Relaxed structures: Fm-3m Al(111) on Cc Ga2S3(010)

20 cells of Al(111) on 2 of Ga2S3(010), with [01-1] along [100]; the film is strained by +0.1% and −2.5% in the plane and +1.2% along its normal. The learned potential PET-MAD placed the film on the substrate, for up to three pairs of terminations. DFT then relaxed up to 6 Å on each side of the interface, with the rest of the substrate held and the rest of the film rigid, and the same atoms of each slab alone.

The interface (Al120Ga48S72), relaxed in r2SCAN+rVV10:
240
Lattice="-5.7361 9.5144 0 -8.3181 -9.5144 0 0 0 48" pbc="T T F"
S -7.426 -4.072 6.9
S -6.135 5.443 6.9
Ga -6.379 -2.87 8.362
Ga -5.088 6.644 8.362
S -9.849 -6.145 8.849
S -11.32 -2.636 8.831
S -4.293 -2.636 8.831
S -8.558 3.369 8.849
Ga -7.875 -5.024 8.933
Ga -6.584 4.49 8.933
Ga -4.382 -4.657 9.839
Ga -3.091 4.858 9.839
S -8.19 -2.863 9.876
S -6.899 6.651 9.876
S -6.165 -5.989 9.992
S -10.065 0.266 9.992
S -3.038 0.266 9.992
S -4.874 3.525 9.992
Ga -8.579 1.755 10.459
Ga -1.552 1.755 10.459
S -8.347 -7.591 11.984
S -10.557 -4.46 12.044
S -7.056 1.923 11.984
S -9.266 5.054 12.044
Ga -8.599 -3.202 12.078
S -12.541 -1.36 12.064
S -5.514 -1.36 12.064
Ga -10.615 -0.057 12.133
Ga -3.587 -0.057 12.133
Ga -7.308 6.312 12.078
Ga -7.074 -0.002 13.098
Ga -0.046 -0.002 13.098
S -7.059 -4.531 13.169
S -10.812 1.899 13.178
S -3.785 1.899 13.178
S -5.768 4.983 13.169
Ga -5.108 -3.28 13.272
S -8.98 -1.292 13.285
S -1.953 -1.292 13.285
Ga -3.817 6.234 13.272
Ga -11.514 1.505 15.221
Ga -4.487 1.505 15.221
S -9.586 -6.066 15.252
S -11.436 -2.803 15.296
S -4.409 -2.803 15.296
S -13.452 0.248 15.309
S -6.425 0.248 15.309
S -8.295 3.448 15.252
Ga -7.672 -4.757 15.412
Ga -6.381 4.758 15.412
Ga -4.159 -4.757 16.279
Ga -2.868 4.758 16.279
S -6.072 -6.066 16.439
S -7.923 -2.803 16.395
S -9.938 0.248 16.382
S -2.911 0.248 16.382
S -4.781 3.448 16.439
S -6.632 6.711 16.395
Ga -8.001 1.505 16.47
Ga -0.974 1.505 16.47
Ga -8.646 -3.252 18.423
Ga -7.355 6.263 18.423
S -8.568 -7.56 18.498
S -10.584 -4.509 18.51
S -12.454 -1.309 18.453
S -5.426 -1.309 18.453
S -7.277 1.954 18.498
S -9.293 5.005 18.51
Ga -10.54 0 18.613
Ga -3.513 0.001 18.613
Ga -7.027 0 19.481
Ga 0 0.001 19.481
S -7.07 -4.509 19.584
S -8.94 -1.309 19.64
S -1.913 -1.309 19.64
S -10.791 1.954 19.596
S -3.764 1.954 19.596
S -5.779 5.005 19.584
Ga -5.133 -3.252 19.671
Ga -3.842 6.263 19.671
S -8.354 3.496 21.533
S -9.62 -6.031 21.601
Ga -11.523 1.487 21.622
Ga -4.527 1.502 21.607
S -11.421 -2.827 21.705
S -4.438 -2.83 21.716
S -13.481 0.257 21.72
S -6.461 0.257 21.708
Ga -7.695 -4.77 21.804
Ga -6.435 4.737 21.793
Ga -4.202 -4.793 22.733
Ga -2.929 4.72 22.706
S -6.125 -6.098 22.844
S -2.938 0.306 22.812
Ga -8.041 1.6 22.791
Ga -1.017 1.559 22.799
S -4.835 3.429 22.835
S -7.692 -2.834 22.891
S -9.972 0.35 22.887
S -6.425 6.675 22.873
Ga -7.899 6.489 24.436
Ga -9.074 -2.988 24.533
S -12.358 -1.327 24.819
S -7.341 2.047 24.814
S -8.583 -7.572 24.903
S -10.675 -4.456 24.916
S -9.377 4.983 24.901
Ga -3.674 0.067 25.028
S -5.369 -1.355 25.08
Ga -10.698 0.127 25.147
Ga -7.027 0.004 25.577
Ga -5.725 9.319 25.622
S -1.988 -1.315 25.927
S -8.962 -1.269 25.991
S -3.799 2.054 26.082
Ga -10.003 -6.309 26.608
Ga -6.419 -5.62 26.588
S -10.676 1.882 26.553
S -6.644 0.744 27.793
S -13.561 0.076 27.881
Al -4.534 1.639 28.239
Al -10.7 1.596 28.94
Al -9.306 -5.542 29.131
Al -6.423 -5.505 29.413
Al -7.905 -3.17 29.427
Al -5.051 -3.137 29.412
Al -9.365 3.98 29.427
Al -7.81 -7.765 29.536
Al -10.723 -3.229 29.455
Al -12.022 -0.857 29.472
Al -6.498 -0.858 29.514
Al -0.937 -0.855 29.52
Al -3.66 -0.745 29.5
Al -8.038 1.623 29.539
Al -3.801 3.909 29.472
Al -6.551 3.957 29.512
Al -7.998 6.335 29.461
Al -5.188 6.32 29.504
Al -9.365 -0.813 29.551
Al -2.26 1.585 29.626
Al -12.124 0.811 31.714
Al -6.53 0.814 31.734
Al -10.764 3.171 31.738
Al -7.842 -6.288 31.818
Al -9.279 -3.964 31.764
Al -3.677 -3.956 31.796
Al -6.461 -3.934 31.77
Al -7.901 -1.587 31.846
Al -5.09 -1.568 31.826
Al -9.358 0.811 31.848
Al -3.722 0.811 31.835
Al -0.863 0.793 31.82
Al -7.966 3.187 31.838
Al -5.162 3.164 31.824
Al -2.326 3.195 31.798
Al -6.596 5.561 31.818
Al -3.778 5.554 31.813
Al -5.197 7.944 31.764
Al -10.707 -1.578 31.854
Al -2.297 -1.594 31.854
Al -9.257 -7.125 34.151
Al -6.446 -7.125 34.151
Al -10.691 -4.746 34.151
Al -7.88 -4.747 34.151
Al -5.069 -4.747 34.151
Al -12.125 -2.368 34.151
Al -9.314 -2.368 34.151
Al -6.503 -2.368 34.151
Al -3.692 -2.368 34.151
Al -13.559 0.011 34.151
Al -10.748 0.011 34.151
Al -7.937 0.011 34.151
Al -5.126 0.011 34.151
Al -2.315 0.011 34.151
Al -9.371 2.389 34.151
Al -6.56 2.389 34.151
Al -3.749 2.389 34.151
Al -7.994 4.768 34.151
Al -5.183 4.768 34.151
Al -6.617 7.147 34.151
Al -7.842 -7.918 36.474
Al -9.276 -5.539 36.474
Al -6.465 -5.539 36.474
Al -10.71 -3.161 36.474
Al -7.899 -3.161 36.474
Al -5.088 -3.161 36.474
Al -12.144 -0.782 36.474
Al -9.333 -0.782 36.474
Al -6.522 -0.782 36.474
Al -3.711 -0.782 36.474
Al -0.9 -0.782 36.474
Al -10.767 1.596 36.474
Al -7.956 1.596 36.474
Al -5.145 1.596 36.474
Al -2.334 1.596 36.474
Al -9.39 3.975 36.474
Al -6.579 3.975 36.474
Al -3.768 3.975 36.474
Al -8.013 6.354 36.474
Al -5.202 6.354 36.474
Al -7.868 -6.32 38.79
Al -9.302 -3.941 38.79
Al -6.491 -3.941 38.79
Al -3.68 -3.942 38.79
Al -10.736 -1.563 38.79
Al -7.925 -1.563 38.79
Al -5.114 -1.563 38.79
Al -2.304 -1.563 38.79
Al -12.17 0.816 38.79
Al -9.359 0.816 38.79
Al -6.548 0.816 38.79
Al -3.738 0.816 38.79
Al -0.927 0.816 38.79
Al -10.793 3.194 38.79
Al -7.982 3.194 38.79
Al -5.172 3.194 38.79
Al -2.361 3.194 38.79
Al -6.606 5.573 38.79
Al -3.795 5.573 38.79
Al -5.229 7.951 38.79
Al -9.274 -7.109 41.126
Al -6.463 -7.109 41.126
Al -10.708 -4.73 41.126
Al -7.897 -4.73 41.126
Al -5.087 -4.73 41.126
Al -12.142 -2.352 41.126
Al -9.331 -2.352 41.126
Al -6.521 -2.352 41.126
Al -3.71 -2.352 41.126
Al -13.576 0.027 41.126
Al -10.765 0.027 41.126
Al -7.955 0.027 41.126
Al -5.144 0.027 41.126
Al -2.333 0.027 41.126
Al -9.389 2.405 41.126
Al -6.578 2.405 41.126
Al -3.767 2.405 41.126
Al -8.012 4.784 41.126
Al -5.201 4.784 41.126
Al -6.635 7.162 41.126

The strained slab of Fm-3m Al(111) alone (Al120), relaxed in r2SCAN+rVV10:
120
Lattice="-5.7361 9.5144 0 -8.3181 -9.5144 0 0 0 25.6" pbc="T T F"
Al -7.819 -7.92 6.935
Al -9.253 -5.541 6.935
Al -6.442 -5.541 6.935
Al -10.687 -3.162 6.935
Al -7.876 -3.163 6.935
Al -5.065 -3.163 6.935
Al -12.121 -0.784 6.935
Al -9.31 -0.784 6.935
Al -6.499 -0.784 6.935
Al -3.688 -0.784 6.935
Al -0.877 -0.784 6.935
Al -10.744 1.595 6.935
Al -7.933 1.595 6.935
Al -5.122 1.595 6.935
Al -2.311 1.595 6.935
Al -9.367 3.973 6.935
Al -6.556 3.973 6.935
Al -3.745 3.973 6.935
Al -7.99 6.352 6.935
Al -5.179 6.352 6.935
Al -7.844 -6.32 9.283
Al -9.278 -3.942 9.283
Al -6.467 -3.942 9.283
Al -3.656 -3.942 9.283
Al -10.712 -1.563 9.283
Al -7.901 -1.563 9.283
Al -5.09 -1.563 9.283
Al -2.279 -1.563 9.283
Al -12.146 0.815 9.283
Al -9.335 0.815 9.283
Al -6.524 0.815 9.283
Al -3.713 0.815 9.283
Al -0.903 0.815 9.283
Al -10.769 3.194 9.283
Al -7.958 3.194 9.283
Al -5.147 3.194 9.283
Al -2.337 3.194 9.283
Al -6.581 5.572 9.283
Al -3.771 5.572 9.283
Al -5.205 7.951 9.283
Al -9.256 -7.106 11.639
Al -6.445 -7.106 11.639
Al -10.69 -4.727 11.639
Al -7.879 -4.727 11.639
Al -5.069 -4.727 11.639
Al -12.124 -2.348 11.639
Al -9.313 -2.348 11.639
Al -6.503 -2.348 11.639
Al -3.692 -2.349 11.639
Al -13.558 0.03 11.639
Al -10.748 0.03 11.639
Al -7.937 0.03 11.639
Al -5.126 0.03 11.639
Al -2.315 0.03 11.639
Al -9.371 2.409 11.639
Al -6.56 2.409 11.639
Al -3.749 2.409 11.639
Al -7.994 4.787 11.639
Al -5.183 4.787 11.639
Al -6.617 7.166 11.639
Al -7.841 -7.898 13.962
Al -9.275 -5.52 13.962
Al -6.465 -5.52 13.962
Al -10.709 -3.141 13.962
Al -7.898 -3.141 13.962
Al -5.088 -3.141 13.962
Al -12.143 -0.763 13.962
Al -9.332 -0.763 13.962
Al -6.522 -0.763 13.962
Al -3.711 -0.763 13.962
Al -0.9 -0.763 13.962
Al -10.767 1.616 13.962
Al -7.956 1.616 13.962
Al -5.145 1.616 13.962
Al -2.334 1.616 13.962
Al -9.39 3.994 13.962
Al -6.579 3.994 13.962
Al -3.768 3.994 13.962
Al -8.013 6.373 13.962
Al -5.202 6.373 13.962
Al -7.868 -6.301 16.278
Al -9.302 -3.922 16.278
Al -6.491 -3.922 16.278
Al -3.68 -3.922 16.278
Al -10.736 -1.543 16.278
Al -7.925 -1.543 16.278
Al -5.114 -1.544 16.278
Al -2.303 -1.544 16.278
Al -12.17 0.835 16.278
Al -9.359 0.835 16.278
Al -6.548 0.835 16.278
Al -3.737 0.835 16.278
Al -0.926 0.835 16.278
Al -10.793 3.214 16.278
Al -7.982 3.214 16.278
Al -5.171 3.214 16.278
Al -2.36 3.214 16.278
Al -6.605 5.592 16.278
Al -3.794 5.592 16.278
Al -5.228 7.971 16.278
Al -9.274 -7.09 18.614
Al -6.463 -7.09 18.614
Al -10.708 -4.711 18.614
Al -7.897 -4.711 18.614
Al -5.086 -4.711 18.614
Al -12.142 -2.332 18.614
Al -9.331 -2.332 18.614
Al -6.52 -2.332 18.614
Al -3.709 -2.332 18.614
Al -13.576 0.046 18.614
Al -10.765 0.046 18.614
Al -7.954 0.046 18.614
Al -5.143 0.046 18.614
Al -2.333 0.046 18.614
Al -9.388 2.425 18.614
Al -6.577 2.425 18.614
Al -3.767 2.425 18.614
Al -8.011 4.803 18.614
Al -5.201 4.803 18.614
Al -6.635 7.182 18.614
